Relaxed surfaces of Al3MgSiP5 (C222)

Miller indices refer to the conventional cell with roughly a = 26.7 Å, b = 5.5 Å, c = 5.5 Å. A slab's termination, or an adsorbate's site, needn't be the most stable one. Unless it was free, the lattice is the bulk crystal's, which may come from another functional.

A (011) slab (36 Al, 12 Mg, 60 P and 12 Si atoms), relaxed in r2SCAN+rVV10:
120
Lattice="7.8247 0 0 0 26.8246 0 0 0 24.4092" pbc="T T F"
P 1.938 4.169 6.861
P 1.961 25.706 6.97
P 1.784 9.332 7.128
P 5.831 19.993 7.134
P 6.081 9.283 7.175
P 1.83 14.699 7.152
P 6.024 14.676 7.151
P 5.906 3.866 7.316
P 1.985 20.175 7.251
P 5.869 25.273 7.286
Mg 3.941 10.479 7.545
Mg 3.936 15.967 7.534
Al 3.877 5.044 7.685
Al 3.939 26.562 7.741
Al 7.805 26.557 7.744
Al 0.063 5.13 7.75
Si 0.018 10.376 7.814
Si 0.008 15.702 7.766
Al 7.744 21.126 7.802
Al 3.989 21.21 7.794
Mg 1.958 2.832 9.004
P 0.007 17.525 9.02
Mg 1.963 24.276 9.039
P 0.01 12.148 9.147
P 3.91 6.784 9.227
Al 5.88 8.126 9.222
Al 1.977 8.161 9.165
Al 1.991 13.495 9.188
Al 5.853 13.499 9.203
Al 1.99 18.842 9.196
Al 5.853 18.857 9.22
P 7.739 1.447 9.32
P 4.014 1.456 9.309
Si 5.88 2.737 9.268
P 7.719 22.909 9.307
Si 5.877 24.221 9.286
P 0.04 6.804 9.393
P 3.923 12.132 9.358
P 4.03 22.916 9.364
P 3.926 17.505 9.451
P 5.867 4.098 11.088
P 5.881 25.571 11.136
Al 3.911 5.442 11.23
P 2.129 9.443 11.183
P 5.733 9.477 11.185
Mg 0.028 10.764 11.24
Si 3.921 10.832 11.244
P 2.055 14.821 11.186
P 5.786 14.841 11.191
Mg 0.019 16.238 11.201
P 1.92 20.152 11.184
P 5.921 20.191 11.234
Al 0.034 0.077 11.278
Al 3.901 0.077 11.267
P 1.983 4.03 11.283
Al 0.028 5.381 11.282
Si 3.911 16.133 11.267
Al 3.897 21.5 11.291
Al 0.033 21.573 11.279
P 1.966 25.509 11.268
Si 1.981 2.721 13.142
Al 1.996 8.088 13.119
Al 5.859 8.161 13.13
P 3.926 12.096 13.142
Al 1.992 13.489 13.142
Al 5.858 13.489 13.131
P 3.909 17.443 13.127
Al 5.864 18.793 13.127
P 0.106 1.429 13.218
P 3.837 1.409 13.223
Mg 5.874 2.825 13.209
P 3.972 6.74 13.225
P 7.796 6.779 13.175
Al 1.981 18.854 13.18
P 0.159 22.89 13.224
P 3.764 22.856 13.227
Si 1.971 24.244 13.165
Mg 5.864 24.176 13.169
P 0.012 12.159 13.273
P 0.026 17.511 13.321
P 1.966 4.093 14.959
P 1.862 9.504 15.045
P 5.852 20.216 15.016
P 5.998 9.496 15.103
Si 0.016 10.809 15.123
P 1.879 14.868 15.1
P 5.978 14.859 15.09
Si 0.012 16.149 15.141
P 1.97 25.544 15.051
Al 0.039 0.087 15.206
Al 3.902 0.083 15.221
Al 0.04 5.445 15.189
Al 3.902 5.43 15.213
P 1.982 20.196 15.182
Al 0.012 21.538 15.187
Al 3.915 21.573 15.244
P 5.882 25.561 15.262
P 5.885 4.112 15.389
Mg 3.929 10.864 15.371
Mg 3.935 16.245 15.405
Si 5.884 2.29 16.643
Al 5.973 7.714 16.607
Al 1.904 7.797 16.615
Si 5.874 23.788 16.596
Al 1.953 13.15 16.668
Al 5.912 13.145 16.665
Al 2.015 18.457 16.724
Al 5.829 18.542 16.659
Mg 1.956 2.554 16.875
Mg 1.951 23.891 16.864
P 0.023 11.86 17.123
P 7.811 17.279 17.093
P 3.908 6.763 17.159
P 7.636 22.695 17.235
P 4.062 1.286 17.257
P 7.693 1.264 17.258
P 0.062 6.581 17.275
P 4.108 22.744 17.281
P 3.931 12.293 17.439
P 3.954 17.581 17.548

A (510) slab (18 Al, 6 Mg, 30 P and 6 Si atoms), relaxed in r2SCAN+rVV10 with the first 20 atoms held:
60
Lattice="5.5366 0 0 0 19.2603 0 0 0 24.0786" pbc="T T F"
Mg 0 7.434 11.04
P 4.092 9.438 11.027
P 4.03 17.169 11.01
Al 0 18.992 11.041
P 4.222 1.694 11.079
Al 0 3.656 11.116
P 4.03 5.479 11.147
Al 0 11.324 11.079
P 4.092 13.21 11.13
Mg 0 15.214 11.117
P 1.507 3.632 12.939
Al 2.768 1.615 12.982
Si 2.768 5.511 13.027
P 1.445 7.361 13.042
Al 2.768 9.34 13.004
P 1.445 11.319 12.965
Si 2.768 13.169 12.98
Al 2.768 17.065 13.025
P 1.314 18.97 13.004
P 1.507 15.048 13.068
P 3.887 1.892 7.01
P 4.05 13.408 7.085
P 4.109 5.635 7.166
P 3.853 9.4 7.173
P 3.881 17.144 7.179
Mg 5.32 11.365 7.396
Mg 5.258 19.175 7.443
Al 5.132 3.652 7.673
Al 5.148 7.589 7.742
Al 5.136 15.288 7.711
Al 2.837 1.736 9.074
Al 2.762 5.59 9.078
P 1.512 7.613 9.08
Si 2.797 9.5 9.118
Al 2.838 13.302 9.055
P 1.478 15.285 9.106
Si 2.771 17.163 9.085
P 1.37 3.656 9.183
P 1.471 11.337 9.19
P 1.487 19.025 9.195
P 4.105 13.181 14.841
P 4.137 5.456 14.86
P 4.231 16.984 14.939
P 4.079 1.531 14.979
Mg 0.106 3.471 15.03
Al 0.025 7.346 14.962
P 4.128 9.238 14.971
Al 0.06 15.03 14.972
Al 0.006 18.934 14.99
Mg 0.089 11.219 15.093
Si 2.415 1.576 16.406
Al 2.448 5.413 16.428
Si 2.435 9.24 16.388
Al 2.441 13.123 16.445
Al 2.408 16.939 16.392
P 1.308 7.405 17.021
P 1.337 18.984 16.997
P 1.23 15.026 17.057
P 1.504 3.398 17.205
P 1.557 11.059 17.208

A (601) slab (18 Al, 6 Mg, 30 P and 6 Si atoms), relaxed in r2SCAN+rVV10 with the first 22 atoms held:
60
Lattice="5.5291 0 0 -2.7646 21.3489 0 0 0 24.4805" pbc="T T F"
P 1.478 14.466 10.364
Si 2.765 12.623 10.638
P 1.447 10.777 10.818
Al 2.765 8.804 10.961
P 1.447 6.832 11.103
Si 2.765 4.986 11.283
Al 2.765 1.159 11.616
P 1.478 3.143 11.558
P -1.382 20.61 11.874
Al 0 18.655 11.981
Mg 0 14.831 12.31
P -1.478 16.81 12.257
P -1.447 12.836 12.481
Al 0 10.958 12.7
P 4.082 9.08 12.919
P 4.051 5.106 13.143
Mg 0 7.085 13.09
Al 0 3.261 13.419
P 4.147 1.306 13.526
P 1.478 18.773 13.842
Al 2.765 20.757 13.784
Si 2.765 16.93 14.117
P 1.277 6.374 7.184
P 1.522 2.445 7.327
Al 2.464 4.513 7.9
P -1.478 20.217 7.888
Si 2.039 8.317 8.014
P -1.456 16.328 8.241
Si 2.421 0.717 8.284
Al -0.347 18.283 8.621
P 3.848 12.502 8.652
Mg -0.041 10.592 8.833
P 4.065 8.493 8.945
Al -0.407 14.385 8.99
Al -0.03 6.631 9.19
Mg 0.112 2.759 9.47
P 4.121 4.73 9.489
P 4.105 0.809 9.683
Al 2.772 20.285 9.937
P 1.422 18.358 10.078
Al 2.816 16.429 10.243
P 1.476 15.059 14.312
P 1.48 11.087 14.617
Al 2.853 13.072 14.552
Si 2.804 9.249 14.831
P 1.534 7.349 15.049
Al 2.85 5.397 15.191
P 1.564 3.451 15.266
Al 2.871 1.453 15.487
Al -0.412 15.184 15.712
Mg -0.372 19.094 15.655
P -1.761 21.345 15.867
P -1.706 17.095 16.057
Al -0.341 7.332 16.424
Mg -0.245 11.248 16.374
P -1.468 13.351 16.512
Al -0.218 3.361 16.69
P 3.898 9.217 16.771
P 4.822 1.067 17.009
P 4.182 5.343 17.135
